Relaxed surfaces of Ba8Pt3P (R-3m)

Miller indices refer to the conventional cell with roughly a = 9.4 Å, c = 22.6 Å. A slab's termination, or an adsorbate's site, needn't be the most stable one. Unless it was free, the lattice is the bulk crystal's, which may come from another functional.

A (0001) slab with H added as an adsorbate (16 Ba, 1 H, 2 P and 6 Pt atoms), relaxed in RPBE with the first 12 atoms held:
25
Lattice="9.1937 0 0 -4.5969 7.962 0 0 0 26.7945" pbc="T T F"
Ba 0 0 6.433
Ba -2.282 3.991 6.522
Ba 2.282 3.991 6.522
Ba 0 7.942 6.522
Pt 2.295 1.325 8.172
Pt 6.899 1.325 8.172
P 0 5.308 8.196
Pt 4.597 5.313 8.172
Ba 0 2.638 9.921
Ba -2.312 6.643 9.921
Ba 2.312 6.643 9.921
Ba 4.597 2.654 9.953
Ba 0 5.294 14.334
Ba 4.597 5.323 14.273
Ba 2.239 1.372 14.41
Ba 6.955 1.372 14.41
P 4.597 2.696 16.042
Pt -2.3 6.656 16.052
Pt 2.3 6.656 16.052
Pt 0 2.686 16.188
Ba 4.597 0.062 17.695
Ba 2.435 4.093 17.824
Ba 6.758 4.093 17.824
Ba 4.597 7.808 17.91
H 4.597 5.268 18.99

A (0001) slab with H added as an adsorbate (16 Ba, 1 H, 2 P and 6 Pt atoms), relaxed in RPBE with the first 12 atoms held:
25
Lattice="9.1937 0 0 -4.5969 7.962 0 0 0 26.7945" pbc="T T F"
Ba 0 0 6.433
Ba -2.282 3.991 6.522
Ba 2.282 3.991 6.522
Ba 0 7.942 6.522
Pt 2.295 1.325 8.172
Pt 6.899 1.325 8.172
P 0 5.308 8.196
Pt 4.597 5.313 8.172
Ba 0 2.638 9.921
Ba -2.312 6.643 9.921
Ba 2.312 6.643 9.921
Ba 4.597 2.654 9.953
Ba 2.227 1.286 14.324
Ba 6.966 1.286 14.324
Ba 4.597 5.39 14.324
Ba 0 5.308 14.448
P 4.597 2.654 15.746
Pt 0 2.628 16.18
Pt -2.321 6.648 16.18
Pt 2.321 6.648 16.18
Ba 4.597 0.224 17.776
Ba 2.492 3.869 17.776
Ba 6.701 3.869 17.776
Ba 0 0 17.878
H 4.597 2.654 19.082

A (0001) slab with H added as an adsorbate (16 Ba, 1 H, 2 P and 6 Pt atoms), relaxed in RPBE with the first 12 atoms held:
25
Lattice="9.1937 0 0 -4.5969 7.962 0 0 0 26.7945" pbc="T T F"
Ba 0 0 6.433
Ba -2.282 3.991 6.522
Ba 2.282 3.991 6.522
Ba 0 7.942 6.522
Pt 2.295 1.325 8.172
Pt 6.899 1.325 8.172
P 0 5.308 8.196
Pt 4.597 5.313 8.172
Ba 0 2.638 9.921
Ba -2.312 6.643 9.921
Ba 2.312 6.643 9.921
Ba 4.597 2.654 9.953
Ba 6.894 1.321 14.348
Ba -0.037 5.193 14.261
Ba 4.67 5.174 14.347
Ba 2.32 1.246 14.494
Pt 2.324 6.558 15.805
Pt -0.005 2.583 16.17
Pt -2.28 6.523 16.167
P 4.635 2.584 16.257
Ba -2.25 3.913 17.82
Ba 2.297 4.071 17.777
Ba 0.159 7.777 17.778
Ba 4.442 7.777 17.871
H 2.251 6.513 19.082

A (0001) slab with CO added as an adsorbate (16 Ba, 1 C, 1 O, 2 P and 6 Pt atoms), relaxed in RPBE with the first 12 atoms held:
26
Lattice="9.1937 0 0 -4.5969 7.962 0 0 0 26.7945" pbc="T T F"
Ba 0 0 6.433
Ba -2.282 3.991 6.522
Ba 2.282 3.991 6.522
Ba 0 7.942 6.522
Pt 2.295 1.325 8.172
Pt 6.899 1.325 8.172
P 0 5.308 8.196
Pt 4.597 5.313 8.172
Ba 0 2.638 9.921
Ba -2.312 6.643 9.921
Ba 2.312 6.643 9.921
Ba 4.597 2.654 9.953
Ba 2.36 1.359 14.249
Ba -0.008 5.298 14.336
Ba 6.923 1.326 14.384
Ba 4.497 5.373 14.411
Pt 0.036 2.623 16.031
Pt -2.336 6.637 16.004
P 4.637 2.69 16.074
Pt 2.216 6.631 16.407
Ba -2.236 3.973 17.697
Ba 4.389 0.095 17.806
Ba 0.093 0.007 17.892
Ba 2.33 3.78 17.863
C 2.076 6.66 18.454
O 2.947 6.169 19.215

A (0001) slab with CO added as an adsorbate (16 Ba, 1 C, 1 O, 2 P and 6 Pt atoms), relaxed in RPBE with the first 12 atoms held:
26
Lattice="9.1937 0 0 -4.5969 7.962 0 0 0 26.7945" pbc="T T F"
Ba 0 0 6.433
Ba -2.282 3.991 6.522
Ba 2.282 3.991 6.522
Ba 0 7.942 6.522
Pt 2.295 1.325 8.172
Pt 6.899 1.325 8.172
P 0 5.308 8.196
Pt 4.597 5.313 8.172
Ba 0 2.638 9.921
Ba -2.312 6.643 9.921
Ba 2.312 6.643 9.921
Ba 4.597 2.654 9.953
Ba 4.585 5.331 14.278
Ba 2.296 1.379 14.387
Ba 6.872 1.379 14.387
Ba -0.012 5.264 14.367
Pt -2.31 6.688 16.032
Pt 2.285 6.688 16.032
P 4.584 2.702 16.101
Pt -0.013 2.711 16.329
Ba 4.584 0.052 17.719
Ba 2.433 4.156 17.848
Ba 6.735 4.156 17.848
Ba 9.181 0.007 17.883
C -0.013 2.703 18.411
O -0.013 3.799 19.049

A (0001) slab with CO added as an adsorbate (16 Ba, 1 C, 1 O, 2 P and 6 Pt atoms), relaxed in RPBE with the first 12 atoms held:
26
Lattice="9.1937 0 0 -4.5969 7.962 0 0 0 26.7945" pbc="T T F"
Ba 0 0 6.433
Ba -2.282 3.991 6.522
Ba 2.282 3.991 6.522
Ba 0 7.942 6.522
Pt 2.295 1.325 8.172
Pt 6.899 1.325 8.172
P 0 5.308 8.196
Pt 4.597 5.313 8.172
Ba 0 2.638 9.921
Ba -2.312 6.643 9.921
Ba 2.312 6.643 9.921
Ba 4.597 2.654 9.953
Ba 2.282 1.33 14.329
Ba 6.908 1.32 14.343
Ba 0.001 5.308 14.33
Ba 4.586 5.321 14.329
P 4.597 2.654 16.031
Pt -0.024 2.638 16.103
Pt -2.314 6.644 16.069
Pt 2.3 6.663 16.103
Ba 4.58 0.07 17.761
Ba 2.347 3.953 17.789
Ba 6.827 3.961 17.761
Ba -4.573 7.948 17.799
C 4.407 2.763 19.377
O 5.36 2.214 19.867

A (0001) slab (16 Ba, 2 P and 6 Pt atoms), relaxed in RPBE with the first 12 atoms held:
24
Lattice="9.1937 0 0 -4.5969 7.962 0 0 0 26.7945" pbc="T T F"
Ba 0 0 6.433
Ba -2.282 3.991 6.522
Ba 2.282 3.991 6.522
Ba 0 7.942 6.522
Pt 2.295 1.325 8.172
Pt 6.899 1.325 8.172
P 0 5.308 8.196
Pt 4.597 5.313 8.172
Ba 0 2.638 9.921
Ba -2.312 6.643 9.921
Ba 2.312 6.643 9.921
Ba 4.597 2.654 9.953
Ba -0.009 5.351 14.33
Ba 2.283 1.366 14.375
Ba 6.894 1.366 14.375
Ba 4.588 5.358 14.375
Pt -0.009 2.696 16.111
P 4.588 2.697 16.093
Pt -2.31 6.679 16.109
Pt 2.292 6.679 16.109
Ba -0.009 0.045 17.85
Ba 4.588 0.058 17.765
Ba 2.303 4.018 17.766
Ba 6.873 4.018 17.766
